Relaxed structures from a DFT study of an O dangling bond (backed by two Hf) near the interface of amorphous HfO2 on monolayer MoS2

They can include metastable forms and reference structures, such as a clean host or a free molecule. Learned potentials proposed many of the starting structures, and made any amorphous part.

A periodic cell (H7Hf46Mo16O96S32, charge -1), relaxed in r2SCAN+rVV10:
197
Lattice="12.6898 0 0 0 10.9897 0 0 0 19.6023" pbc="T T T"
S 1.389 1.418 1.548
S 7.705 1.414 1.531
S 10.903 1.42 1.547
S 9.317 4.146 1.532
S 6.122 4.161 1.544
S 12.499 4.15 1.536
S 1.394 6.905 1.532
S 7.708 6.917 1.524
S 10.901 6.897 1.499
S 2.982 9.674 1.545
S 9.31 9.684 1.527
S 12.504 9.664 1.501
S 4.539 1.423 1.562
S 2.964 4.16 1.58
S 4.531 6.929 1.575
S 6.131 9.673 1.571
Mo 10.905 8.741 3.046
Mo 2.958 0.504 3.12
Mo 6.132 0.508 3.117
Mo 9.3 0.501 3.089
Mo 12.487 0.486 3.087
Mo 1.376 3.241 3.124
Mo 4.553 3.249 3.125
Mo 7.722 3.249 3.084
Mo 10.904 3.254 3.101
Mo 2.965 5.997 3.121
Mo 6.137 6.001 3.097
Mo 9.304 5.995 3.062
Mo 12.488 5.994 3.077
Mo 1.387 8.739 3.077
Mo 7.73 8.747 3.09
Mo 4.553 8.753 3.123
S 10.881 1.404 4.641
S 9.307 4.176 4.642
S 7.737 6.916 4.639
S 10.88 6.913 4.601
S 9.329 9.643 4.628
S 12.485 9.63 4.611
S 1.348 1.396 4.66
S 4.546 1.417 4.684
S 7.724 1.425 4.66
S 2.972 4.166 4.689
S 6.155 4.174 4.656
S 12.477 4.184 4.659
S 1.371 6.916 4.655
S 4.564 6.914 4.672
S 2.951 9.652 4.668
S 6.154 9.66 4.678
H 11.236 7.428 7.006
O 2.456 2.014 7.199
H 9.016 3.403 7.161
O 12.011 10.666 7.25
O 12.039 2.589 7.295
H 6.273 5.432 7.439
O 12.133 7.49 7.358
O 9.246 10.781 7.37
Hf 10.716 1.103 7.532
O 1.571 4.747 7.595
O 6.673 6.311 7.557
O 3.611 6.616 7.599
O 5.305 3.874 7.755
O 4.289 9.784 7.812
O 8.909 2.84 7.945
O 1.902 9.755 7.986
O 5.134 1.094 8.244
Hf 3.57 4.72 8.244
Hf 3.072 0.51 8.314
Hf 0.991 2.833 8.298
O 11.009 4.972 8.356
Hf 12.643 9.264 8.411
O 7.501 8.967 8.461
Hf 6.571 2.592 8.639
Hf 0.089 5.804 8.561
Hf 3.245 8.204 8.64
Hf 5.954 10.218 8.834
O 1.287 7.488 9.062
O 7.465 0.684 9.216
Hf 9.104 10.092 9.232
O 1.036 1.111 9.293
Hf 7.18 7.062 9.268
O 9.083 6.402 9.394
O 10.694 8.815 9.374
O 10.559 0.688 9.463
O 2.987 3.186 9.556
O 7.432 4.397 9.562
Hf 9.576 4.376 9.599
O 5.253 8.067 9.586
O 0.603 4.236 9.914
O 3.649 5.567 10.125
O 3.145 0.169 10.319
O 12.17 6.527 10.429
O 0.427 9.685 10.366
O 5.928 2.529 10.508
O 11.104 3.183 10.583
O 3.029 8.281 10.783
O 8.4 8.494 10.819
O 5.768 10.571 10.773
Hf 10.177 7.356 10.892
O 8.549 2.643 10.99
O 6.473 6.22 11.098
Hf 1.139 0.504 11.181
Hf 0.859 7.905 11.175
Hf 10.295 1.538 11.299
Hf 4.587 6.939 11.304
O 8.854 10.914 11.257
Hf 7.103 1.053 11.395
Hf 2.871 3.998 11.395
O 10.23 5.339 11.37
Hf 6.808 4.155 11.539
Hf 12.164 4.668 11.617
Hf 4.012 10.168 11.842
O 1.477 5.467 11.953
O 1.758 2.298 12.078
O 11.614 8.244 12.109
O 12.035 0.759 12.213
O 4.833 4.281 12.242
O 5.223 8.589 12.473
O 2.054 10.246 12.495
Hf 8.243 9.296 12.702
O 6.835 2.432 13.021
O 8.171 4.679 13.019
O 9.256 7.397 12.979
O 1.483 7.891 13.041
O 4.5 0.594 13.063
O 3.736 6.557 13.164
O 7.123 10.879 13.157
O 9.783 1.684 13.291
O 12.291 3.591 13.364
O 9.934 9.833 13.495
O 2.748 4.032 13.657
O 12.182 6.163 13.664
Hf 1.762 6.074 13.987
Hf 11.034 7.946 14.031
Hf 11.155 0.351 14.13
Hf 1.302 2.595 14.125
O 6.006 5.958 14.189
Hf 8.523 3.02 14.261
Hf 5.027 7.766 14.326
Hf 5.886 0.888 14.42
Hf 4.609 4.48 14.415
Hf 8.044 6.292 14.375
O 7.179 8.322 14.379
Hf 1.587 9.456 14.381
O 12.235 9.585 14.545
O 1.696 0.54 14.666
O 3.542 9.094 14.839
O 4.779 2.517 15.106
O 9.988 6.184 15.125
Hf 11.553 4.785 15.171
O 12.432 1.76 15.34
O 0.92 4.563 15.321
O 1.35 7.533 15.386
O 7.515 1.795 15.523
O 10.173 3.274 15.451
O 7.81 4.535 15.499
O 3.404 5.801 15.484
O 5.704 10.301 15.649
O 10.167 0.539 15.811
O 9.903 8.726 15.874
O 2.256 2.599 16.094
O 11.977 6.536 16.437
O 5.242 7.803 16.357
O 7.843 6.938 16.464
O 5.281 4.506 16.591
Hf 7.081 8.903 16.567
O 1.631 9.678 16.648
Hf 1.272 0.722 16.708
Hf 3.89 9.513 16.841
Hf 11.215 2.09 17.029
Hf 4.228 2.469 17.072
Hf 10.158 7.122 17.097
O 11.822 4.082 17.158
Hf 0.813 7.729 17.248
O 8.066 10.536 17.168
O 3.339 0.533 17.281
Hf 1.217 3.986 17.284
Hf 7.191 5.076 17.311
O 12.063 0.128 17.404
Hf 3.795 5.985 17.442
Hf 10.249 10.19 17.355
Hf 7.74 1.563 17.488
O 3.06 7.915 17.797
O 5.793 1.578 17.899
O 1.619 5.923 17.856
O 11.594 8.479 17.923
O 0.543 2.215 18.007
O 3.243 3.995 18.045
O 7.818 3.445 18.135
O 5.649 9.44 18.132
O 9.736 1.286 18.191
O 9.162 5.666 18.217
O 8.942 8.512 18.253
O 5.666 6.1 18.508
H 5.846 10.304 18.525
H 9.538 4.878 18.626
H 5.827 6.915 19
H 8.814 8.332 19.189

A periodic cell (H7Hf46Mo16O96S32, charge +2, net moment 1 μB), relaxed in r2SCAN+rVV10:
197
Lattice="12.6898 0 0 0 10.9897 0 0 0 19.6023" pbc="T T T"
S 10.903 6.975 1.539
S 12.505 9.736 1.541
S 1.39 1.492 1.583
S 4.543 1.497 1.593
S 7.709 1.492 1.565
S 10.902 1.493 1.58
S 2.969 4.235 1.612
S 6.127 4.239 1.575
S 9.314 4.223 1.566
S 12.5 4.224 1.573
S 1.397 6.974 1.573
S 4.54 6.999 1.607
S 7.712 6.993 1.557
S 2.983 9.743 1.585
S 6.134 9.745 1.603
S 9.315 9.755 1.56
Mo 6.134 0.583 3.143
Mo 9.301 0.577 3.115
Mo 12.486 0.564 3.123
Mo 7.72 3.327 3.113
Mo 10.901 3.328 3.128
Mo 6.141 6.076 3.127
Mo 9.303 6.071 3.092
Mo 12.483 6.065 3.112
Mo 1.388 8.808 3.114
Mo 7.732 8.824 3.122
Mo 10.909 8.818 3.085
Mo 2.961 0.581 3.152
Mo 1.382 3.313 3.157
Mo 4.557 3.323 3.152
Mo 2.971 6.07 3.155
Mo 4.555 8.821 3.153
S 10.88 6.985 4.625
S 12.489 9.709 4.636
S 1.364 1.478 4.681
S 4.553 1.493 4.703
S 7.725 1.502 4.68
S 10.876 1.483 4.665
S 2.977 4.236 4.709
S 6.157 4.249 4.68
S 12.474 4.25 4.682
S 9.307 4.253 4.667
S 1.372 6.981 4.681
S 4.572 6.985 4.697
S 7.738 6.992 4.666
S 2.959 9.724 4.687
S 6.158 9.736 4.699
S 9.333 9.726 4.653
H 11.111 7.422 7.133
O 2.466 2.02 7.166
H 9.071 3.414 7.163
O 11.69 10.576 7.214
O 12.067 2.54 7.275
O 9.081 10.843 7.329
H 6.278 5.388 7.414
O 12.048 7.487 7.357
O 6.695 6.265 7.503
Hf 10.673 1.218 7.615
O 1.558 4.746 7.577
O 3.599 6.605 7.577
O 5.295 3.847 7.737
O 4.26 9.769 7.772
O 8.966 2.782 7.895
O 1.839 9.773 7.895
O 5.138 1.058 8.217
Hf 3.566 4.71 8.239
Hf 3.068 0.49 8.284
Hf 1.012 2.837 8.328
O 10.977 4.947 8.321
Hf 12.603 9.268 8.385
Hf 0.059 5.795 8.548
O 7.544 8.924 8.465
Hf 6.555 2.558 8.62
Hf 3.203 8.202 8.595
Hf 5.956 10.163 8.788
O 1.241 7.506 9.006
O 7.516 0.626 9.106
O 0.998 1.074 9.25
Hf 7.176 7.003 9.233
O 9.084 6.392 9.417
O 10.682 8.794 9.391
Hf 9.085 10.008 9.381
O 10.51 0.646 9.48
O 2.942 3.157 9.524
O 7.446 4.36 9.522
O 5.258 8.059 9.525
Hf 9.578 4.369 9.615
O 0.552 4.226 9.867
O 3.679 5.511 10.12
O 3.136 0.147 10.273
O 0.405 9.679 10.328
O 12.17 6.508 10.429
O 5.931 2.489 10.483
O 11.1 3.15 10.562
O 3.017 8.257 10.717
O 5.791 10.559 10.717
O 8.425 8.502 10.837
Hf 10.188 7.313 10.94
O 8.535 2.613 10.984
O 6.459 6.189 11.058
Hf 1.133 0.489 11.164
Hf 0.844 7.911 11.153
Hf 10.296 1.532 11.331
Hf 4.58 6.95 11.264
O 8.842 10.901 11.277
Hf 7.09 1.04 11.421
Hf 2.921 3.952 11.42
O 10.237 5.299 11.376
Hf 6.815 4.132 11.532
Hf 12.184 4.637 11.625
Hf 4.029 10.176 11.814
O 1.498 5.388 11.934
O 1.766 2.273 12.054
O 11.621 8.237 12.114
O 12.036 0.729 12.208
O 4.861 4.21 12.252
O 5.208 8.58 12.448
O 2.064 10.222 12.454
Hf 8.249 9.269 12.747
O 4.541 0.612 13.001
O 6.844 2.404 13.016
O 8.165 4.653 13.015
O 9.269 7.365 12.981
O 1.495 7.859 13.004
O 3.746 6.522 13.113
O 7.119 10.851 13.163
O 9.784 1.658 13.301
O 12.29 3.541 13.352
O 9.942 9.806 13.516
O 12.183 6.118 13.616
O 2.772 3.99 13.652
Hf 1.781 6.044 13.962
Hf 11.169 0.325 14.146
Hf 1.313 2.564 14.12
Hf 11.057 7.912 14.052
O 6.009 5.929 14.182
Hf 8.525 3 14.274
Hf 5.019 7.729 14.306
Hf 5.884 0.868 14.429
Hf 4.63 4.44 14.423
Hf 8.044 6.263 14.38
O 7.175 8.296 14.373
Hf 1.604 9.43 14.354
O 12.251 9.559 14.548
O 1.704 0.517 14.646
O 3.56 9.089 14.814
O 4.784 2.482 15.124
Hf 11.561 4.757 15.148
O 9.985 6.145 15.122
O 12.44 1.733 15.345
O 0.929 4.538 15.298
O 1.383 7.51 15.351
O 7.513 1.766 15.521
O 10.179 3.247 15.453
O 7.807 4.511 15.509
O 3.426 5.788 15.455
O 5.708 10.293 15.666
O 10.172 0.519 15.825
O 9.911 8.701 15.885
O 2.261 2.572 16.093
O 5.24 7.782 16.34
O 11.983 6.561 16.354
O 7.844 6.92 16.472
O 5.282 4.485 16.603
Hf 7.079 8.885 16.563
O 1.645 9.654 16.622
Hf 1.277 0.697 16.7
Hf 3.893 9.491 16.828
Hf 11.222 2.075 17.032
Hf 4.228 2.438 17.089
O 11.826 4.082 17.145
Hf 10.165 7.09 17.092
Hf 0.827 7.714 17.214
O 8.073 10.508 17.192
O 3.339 0.509 17.292
Hf 1.221 3.966 17.269
Hf 7.185 5.06 17.32
O 12.071 0.102 17.411
Hf 3.797 5.966 17.424
Hf 10.258 10.162 17.365
Hf 7.744 1.541 17.487
O 1.616 5.907 17.834
O 3.067 7.895 17.796
O 5.803 1.554 17.924
O 11.618 8.434 17.934
O 0.538 2.199 18.006
O 3.241 3.976 18.054
O 5.654 9.398 18.144
O 9.745 1.267 18.21
O 7.815 3.428 18.151
O 9.165 5.652 18.241
O 8.979 8.487 18.279
O 5.655 6.115 18.526
H 5.858 10.273 18.509
H 9.543 4.828 18.572
H 5.809 7.005 18.872
H 8.855 8.239 19.2

A periodic cell (H7Hf46Mo16O96S32, charge +3), relaxed in r2SCAN+rVV10:
197
Lattice="12.6898 0 0 0 10.9897 0 0 0 19.6023" pbc="T T T"
S 10.871 6.966 1.55
S 12.472 9.721 1.546
S 1.364 1.479 1.584
S 4.519 1.483 1.599
S 7.682 1.479 1.576
S 10.872 1.481 1.587
S 2.943 4.223 1.614
S 6.102 4.226 1.582
S 9.285 4.212 1.575
S 12.471 4.214 1.577
S 1.368 6.964 1.575
S 4.516 6.986 1.61
S 7.686 6.984 1.571
S 2.956 9.73 1.589
S 6.109 9.733 1.614
S 9.283 9.744 1.573
Mo 9.273 0.564 3.129
Mo 12.461 0.551 3.123
Mo 7.693 3.314 3.122
Mo 10.875 3.317 3.133
Mo 6.114 6.062 3.134
Mo 9.275 6.056 3.104
Mo 12.456 6.054 3.116
Mo 1.36 8.796 3.118
Mo 7.705 8.815 3.14
Mo 10.878 8.808 3.099
Mo 2.934 0.569 3.156
Mo 6.106 0.571 3.154
Mo 1.355 3.301 3.157
Mo 4.529 3.31 3.156
Mo 2.944 6.058 3.156
Mo 4.526 8.808 3.159
S 10.854 6.97 4.634
S 12.464 9.7 4.638
S 1.334 1.466 4.681
S 4.523 1.482 4.71
S 7.696 1.491 4.692
S 10.859 1.472 4.666
S 2.948 4.224 4.709
S 6.128 4.235 4.686
S 9.281 4.237 4.676
S 12.449 4.239 4.683
S 1.346 6.969 4.682
S 4.541 6.972 4.7
S 7.71 6.975 4.675
S 2.93 9.713 4.691
S 6.123 9.725 4.708
S 9.3 9.722 4.667
H 11.132 7.453 7.116
O 2.448 2.026 7.16
H 9.028 3.42 7.182
O 11.953 10.7 7.21
O 11.958 2.662 7.325
O 12.07 7.507 7.343
O 9.196 10.794 7.335
H 6.269 5.397 7.444
O 6.7 6.268 7.529
Hf 10.658 1.143 7.558
O 1.565 4.762 7.58
O 3.615 6.606 7.584
O 5.297 3.864 7.755
O 4.284 9.79 7.774
O 8.92 2.81 7.932
O 1.889 9.769 7.927
O 5.136 1.087 8.219
Hf 3.071 0.507 8.29
Hf 0.981 2.84 8.29
Hf 3.572 4.718 8.255
O 10.976 4.969 8.318
O 7.524 8.941 8.437
Hf 12.632 9.297 8.375
Hf 0.096 5.837 8.534
Hf 6.566 2.571 8.629
Hf 3.239 8.216 8.596
Hf 5.962 10.192 8.798
O 1.272 7.506 9.009
O 7.476 0.661 9.184
Hf 7.195 7.031 9.248
O 1.011 1.106 9.252
O 9.129 6.372 9.349
Hf 9.098 10.042 9.271
O 10.699 8.804 9.353
O 10.534 0.657 9.456
O 2.898 3.185 9.54
O 5.274 8.06 9.531
Hf 9.555 4.332 9.639
O 7.447 4.391 9.557
O 0.503 4.23 9.836
O 3.712 5.504 10.14
O 3.14 0.171 10.288
O 0.417 9.699 10.323
O 12.192 6.52 10.419
O 5.936 2.514 10.496
O 11.109 3.153 10.577
O 3.031 8.274 10.717
O 5.769 10.558 10.733
O 8.425 8.469 10.791
Hf 10.206 7.334 10.9
O 8.563 2.633 10.97
O 6.479 6.21 11.079
Hf 0.86 7.935 11.143
Hf 1.148 0.507 11.157
O 8.854 10.886 11.248
Hf 10.304 1.509 11.311
Hf 4.598 6.966 11.266
Hf 7.099 1.028 11.39
Hf 2.958 3.951 11.445
O 10.239 5.321 11.36
Hf 6.818 4.14 11.553
Hf 12.178 4.651 11.629
Hf 4.025 10.183 11.83
O 1.507 5.36 11.92
O 1.776 2.281 12.066
O 11.625 8.243 12.096
O 12.044 0.73 12.204
O 4.88 4.202 12.285
O 5.21 8.588 12.459
O 2.051 10.218 12.457
Hf 8.251 9.263 12.704
O 4.519 0.612 13.033
O 6.869 2.396 13.012
O 8.188 4.652 13.016
O 9.275 7.369 12.962
O 1.506 7.848 12.996
O 3.755 6.518 13.109
O 7.118 10.841 13.137
O 9.793 1.647 13.292
O 12.294 3.555 13.356
O 9.938 9.806 13.504
O 12.195 6.123 13.613
O 2.783 3.995 13.667
Hf 1.795 6.041 13.959
Hf 11.048 7.914 14.031
Hf 11.183 0.311 14.117
Hf 1.315 2.578 14.114
O 6.023 5.923 14.189
Hf 8.534 2.989 14.261
Hf 5.029 7.724 14.306
Hf 5.903 0.863 14.418
Hf 4.644 4.439 14.443
Hf 8.056 6.265 14.37
O 7.185 8.291 14.36
Hf 1.606 9.417 14.351
O 12.253 9.548 14.532
O 1.687 0.517 14.64
O 3.562 9.083 14.816
O 4.806 2.479 15.132
Hf 11.573 4.766 15.149
O 10 6.153 15.112
O 12.44 1.73 15.325
O 0.94 4.541 15.305
O 10.196 3.242 15.449
O 1.379 7.503 15.35
O 7.536 1.757 15.524
O 7.828 4.504 15.507
O 3.438 5.8 15.459
O 5.725 10.289 15.658
O 10.204 0.511 15.826
O 9.904 8.702 15.881
O 2.266 2.567 16.092
O 5.256 7.783 16.338
O 11.988 6.545 16.381
O 7.859 6.915 16.464
Hf 7.093 8.881 16.549
O 5.291 4.483 16.607
O 1.646 9.652 16.618
Hf 1.308 0.694 16.692
Hf 3.911 9.484 16.827
Hf 11.226 2.078 17.029
Hf 4.243 2.435 17.091
O 11.838 4.073 17.147
Hf 10.164 7.084 17.088
Hf 0.834 7.709 17.216
O 8.09 10.508 17.186
O 3.352 0.504 17.283
Hf 1.23 3.963 17.274
Hf 7.195 5.061 17.317
O 12.069 0.101 17.369
Hf 3.806 5.964 17.431
Hf 10.239 10.142 17.366
Hf 7.748 1.542 17.494
O 1.625 5.902 17.832
O 3.072 7.893 17.789
O 5.81 1.55 17.934
O 11.614 8.45 17.922
O 0.539 2.175 17.996
O 7.821 3.426 18.15
O 3.247 3.97 18.051
O 5.672 9.394 18.137
O 9.756 1.272 18.203
O 9.174 5.646 18.238
O 8.976 8.479 18.276
O 5.668 6.115 18.523
H 5.874 10.263 18.516
H 9.553 4.83 18.585
H 5.824 7.001 18.878
H 8.847 8.24 19.198

A periodic cell (H7Hf46Mo16O96S32, net moment 1 μB), relaxed in r2SCAN+rVV10:
197
Lattice="12.6898 0 0 0 10.9897 0 0 0 19.6023" pbc="T T T"
S 7.697 6.925 1.546
S 10.887 6.907 1.526
S 12.488 9.667 1.527
S 1.375 1.423 1.569
S 4.527 1.428 1.582
S 7.693 1.421 1.553
S 10.888 1.425 1.566
S 2.952 4.166 1.599
S 6.11 4.169 1.563
S 9.301 4.154 1.552
S 12.486 4.157 1.558
S 1.381 6.909 1.558
S 4.522 6.932 1.594
S 2.968 9.677 1.571
S 6.118 9.677 1.593
S 9.296 9.689 1.551
Mo 2.945 0.512 3.142
Mo 6.119 0.515 3.136
Mo 9.286 0.507 3.109
Mo 12.473 0.493 3.107
Mo 1.364 3.245 3.144
Mo 4.541 3.255 3.142
Mo 7.707 3.256 3.102
Mo 10.889 3.26 3.117
Mo 2.954 6.002 3.142
Mo 6.125 6.007 3.115
Mo 9.29 6.001 3.083
Mo 12.472 5.998 3.1
Mo 1.372 8.742 3.102
Mo 10.89 8.749 3.075
Mo 4.54 8.755 3.143
Mo 7.717 8.755 3.114
S 10.866 6.916 4.62
S 12.472 9.639 4.628
S 9.312 9.657 4.65
S 1.339 1.405 4.676
S 4.535 1.425 4.699
S 7.711 1.433 4.676
S 10.868 1.412 4.654
S 2.96 4.169 4.703
S 6.142 4.18 4.672
S 9.294 4.181 4.658
S 12.462 4.184 4.675
S 1.358 6.917 4.673
S 4.554 6.917 4.689
S 7.723 6.921 4.658
S 2.941 9.657 4.684
S 6.14 9.667 4.694
H 11.18 7.428 7.088
O 2.453 2.009 7.174
H 9.041 3.405 7.166
O 12.005 10.667 7.232
O 12.044 2.584 7.268
H 6.281 5.425 7.442
O 12.107 7.491 7.351
O 9.249 10.782 7.356
Hf 10.713 1.109 7.548
O 6.685 6.306 7.538
O 1.573 4.747 7.578
O 3.611 6.617 7.582
O 5.307 3.872 7.743
O 4.29 9.785 7.797
O 8.931 2.825 7.937
O 1.902 9.757 7.966
O 5.135 1.091 8.231
Hf 3.574 4.721 8.24
Hf 3.073 0.508 8.307
Hf 0.992 2.835 8.291
O 11.006 4.97 8.337
O 7.506 8.966 8.446
Hf 12.643 9.267 8.403
Hf 6.572 2.587 8.637
Hf 0.089 5.804 8.553
Hf 3.244 8.205 8.627
Hf 5.955 10.214 8.826
O 1.284 7.493 9.041
O 7.468 0.681 9.206
Hf 9.102 10.08 9.239
O 1.033 1.111 9.28
Hf 7.185 7.058 9.257
O 9.088 6.399 9.387
O 10.694 8.811 9.363
O 10.561 0.673 9.465
O 2.978 3.18 9.537
O 7.438 4.39 9.548
Hf 9.58 4.372 9.596
O 5.257 8.066 9.57
O 0.592 4.235 9.89
O 3.66 5.556 10.117
O 3.145 0.165 10.307
O 12.176 6.524 10.422
O 0.427 9.685 10.353
O 5.928 2.527 10.502
O 11.107 3.175 10.572
O 3.03 8.275 10.766
O 8.406 8.496 10.806
O 5.769 10.57 10.763
Hf 10.183 7.35 10.89
O 8.55 2.641 10.985
O 6.476 6.217 11.084
Hf 1.139 0.504 11.173
Hf 0.861 7.908 11.165
Hf 10.297 1.536 11.302
Hf 4.59 6.941 11.294
O 8.855 10.911 11.251
Hf 7.103 1.051 11.392
Hf 2.888 3.986 11.394
O 10.236 5.333 11.362
Hf 6.814 4.153 11.534
Hf 12.171 4.661 11.611
Hf 4.016 10.171 11.837
O 1.487 5.448 11.941
O 1.763 2.296 12.067
O 11.618 8.245 12.101
O 12.038 0.755 12.21
O 4.842 4.274 12.239
O 5.223 8.588 12.463
O 2.055 10.243 12.483
Hf 8.248 9.293 12.697
O 6.84 2.429 13.016
O 8.174 4.678 13.016
O 9.26 7.394 12.969
O 1.488 7.884 13.028
O 4.506 0.599 13.052
O 3.742 6.551 13.153
O 7.125 10.874 13.151
O 9.786 1.68 13.289
O 12.295 3.583 13.356
O 9.938 9.83 13.494
O 2.758 4.023 13.65
O 12.187 6.156 13.648
Hf 1.769 6.068 13.976
Hf 11.041 7.942 14.024
Hf 11.159 0.347 14.13
Hf 1.308 2.59 14.119
O 6.011 5.955 14.188
Hf 8.528 3.02 14.259
Hf 5.031 7.762 14.317
Hf 5.89 0.889 14.415
Hf 4.617 4.474 14.413
Hf 8.049 6.291 14.371
O 7.183 8.321 14.372
Hf 1.594 9.452 14.371
O 12.241 9.58 14.541
O 1.702 0.537 14.66
O 3.551 9.097 14.829
O 4.788 2.515 15.11
O 9.992 6.183 15.119
Hf 11.559 4.783 15.16
O 12.439 1.756 15.339
O 0.926 4.558 15.311
O 10.179 3.272 15.447
O 1.365 7.528 15.374
O 7.519 1.794 15.519
O 7.817 4.535 15.502
O 3.41 5.794 15.478
O 5.712 10.306 15.65
O 10.172 0.54 15.813
O 9.907 8.728 15.877
O 2.264 2.596 16.091
O 11.984 6.542 16.417
O 5.248 7.804 16.351
O 7.848 6.941 16.465
O 5.286 4.506 16.6
Hf 7.087 8.908 16.556
O 1.639 9.674 16.639
Hf 1.279 0.719 16.703
Hf 3.896 9.51 16.833
Hf 11.222 2.091 17.025
Hf 4.234 2.464 17.074
Hf 10.165 7.12 17.091
O 11.829 4.084 17.152
Hf 0.821 7.726 17.235
O 8.072 10.535 17.18
O 3.344 0.53 17.284
Hf 1.223 3.985 17.276
Hf 7.192 5.08 17.31
O 12.07 0.127 17.407
Hf 3.8 5.981 17.436
Hf 10.257 10.188 17.354
Hf 7.747 1.566 17.482
O 3.069 7.913 17.798
O 5.802 1.577 17.908
O 1.623 5.921 17.854
O 11.608 8.471 17.926
O 0.55 2.216 18.007
O 7.817 3.45 18.143
O 3.248 3.991 18.051
O 5.658 9.434 18.135
O 9.743 1.292 18.197
O 9.171 5.67 18.226
O 8.963 8.511 18.264
O 5.668 6.122 18.518
H 5.859 10.308 18.505
H 9.55 4.861 18.589
H 5.825 6.989 18.916
H 8.836 8.302 19.194
